Relaxed structures: Zn0.4375Cd0.5625S0.0625Se0.9375/Cd0.8125Mg0.1875S on InP(001)

Each layer is strained to the substrate's lattice, and an alloy is one quasirandom cell.

Bulk Zn0.4375Cd0.5625S0.0625Se0.9375, strained in its (001) plane (9 Cd, 1 S, 15 Se and 7 Zn atoms), relaxed in r2SCAN+rVV10:
32
Lattice="8.3226 0 0 0 8.3226 0 0 0 11.7873" pbc="T T T"
Zn 0.035 0.038 0.815
Zn 4.121 0.032 0.808
Cd 0.035 4.115 0.793
Cd 4.105 4.118 0.819
Se 6.245 0.115 2.106
Se 2.07 0.001 2.228
Se 6.252 4.07 2.341
Se 2.046 4.186 2.463
Zn 2.053 2.027 3.648
Zn 6.272 2.018 3.647
Zn 1.999 6.326 3.711
Cd 6.333 6.328 3.709
Se 4.162 2.059 4.921
Se 0.005 1.959 5.031
Se 4.047 6.25 5.044
S 0.136 6.373 5.145
Cd 0.056 4.185 6.496
Zn 0.055 8.297 6.497
Cd 4.124 0.038 6.582
Cd 4.114 4.11 6.566
Se 6.378 8.312 7.917
Se 1.957 0.103 8.058
Se 6.262 4.169 8.075
Se 2.064 4.041 8.221
Zn 2.051 2.008 9.599
Cd 6.258 2.019 9.595
Cd 2.068 6.292 9.601
Cd 6.257 6.304 9.605
Se 0.111 1.961 11.085
Se 4.042 1.959 11.057
Se 0 6.353 11.218
Se 4.162 6.35 11.195

A superlattice of the two layers (31 Cd, 5 Mg, 26 S, 22 Se and 12 Zn atoms), relaxed in r2SCAN:
96
Lattice="8.3226 0 0 0 8.3226 0 0 0 34.8598" pbc="T T T"
Zn 0.013 0.019 0.716
Cd 0.011 4.173 0.71
Zn 4.139 0.009 0.766
Cd 4.137 4.19 0.815
Se 6.258 0.078 2.082
Se 2.054 8.305 2.151
Se 6.278 4.086 2.328
Se 2.028 4.198 2.389
Zn 2.05 2.024 3.578
Zn 6.275 2.006 3.598
Zn 1.995 6.324 3.673
Cd 6.333 6.328 3.721
Se 4.155 2.05 4.877
Se 0.012 1.954 4.993
Se 4.033 6.243 5.03
S 0.15 6.362 5.138
Cd 0.056 4.164 6.492
Zn 0.071 8.296 6.477
Cd 4.128 0.039 6.57
Cd 4.107 4.093 6.551
Se 6.389 8.31 7.907
Se 1.962 0.103 8.057
Se 6.258 4.166 8.075
Se 2.062 4.035 8.227
Zn 2.048 2.001 9.616
Cd 6.27 2.013 9.602
Cd 2.058 6.292 9.614
Cd 6.267 6.306 9.615
Se 0.115 1.947 11.119
Se 4.045 1.939 11.06
Se 4.161 6.361 11.203
Se 0.001 6.354 11.262
Zn 4.112 0.03 12.634
Cd 0.048 4.103 12.624
Cd 4.097 4.11 12.586
Zn 0.039 0.036 12.671
Se 6.228 0.129 13.951
Se 2.085 0.003 14.101
Se 6.227 4.054 14.123
Se 2.082 4.167 14.278
Zn 2.1 2.044 15.535
Zn 6.222 2.046 15.496
Cd 6.288 6.303 15.499
Zn 2.032 6.291 15.563
Se 8.307 2.042 16.838
Se 4.177 2.103 16.892
Se 4.066 6.209 16.943
S 0.105 6.277 16.896
Cd 0.003 4.199 18.384
Cd 4.168 0.004 18.485
Mg 4.162 4.152 18.458
Cd 0.006 8.284 18.463
S 2.126 4.153 19.818
S 6.201 4.237 19.836
S 2.08 0.001 19.933
S 6.252 8.257 19.95
Cd 2.089 2.111 21.338
Cd 6.234 2.116 21.284
Cd 2.104 6.206 21.338
Mg 6.231 6.217 21.315
S 8.263 6.234 22.697
S 4.175 2.144 22.797
S 8.309 2.089 22.756
S 4.233 6.174 22.754
Mg 4.167 4.17 24.177
Cd 8.313 4.18 24.204
Cd 4.171 8.31 24.166
Cd 8.315 8.306 24.19
S 2.09 0.001 25.648
S 2.144 4.166 25.568
S 6.173 4.161 25.582
S 6.233 0.002 25.665
Cd 2.101 2.113 27.091
Cd 6.219 2.113 27.091
Cd 2.101 6.216 27.086
Cd 6.216 6.213 27.084
S 8.316 2.12 28.536
S 8.318 6.211 28.515
S 4.165 2.169 28.605
S 4.161 6.157 28.585
Cd 4.179 8.317 29.933
Cd 8.297 8.319 29.939
Mg 4.173 4.174 30.035
Cd 8.299 4.176 30.054
S 2.14 4.182 31.423
S 2.08 8.315 31.353
S 6.234 8.267 31.428
S 6.171 4.233 31.495
Cd 2.102 2.053 32.821
Cd 6.212 2.056 32.856
Cd 2.096 6.286 32.881
Mg 6.224 6.29 32.873
S 0.013 1.976 34.266
S 4.137 1.987 34.343
S 4.216 6.368 34.305
S 8.264 6.372 34.252
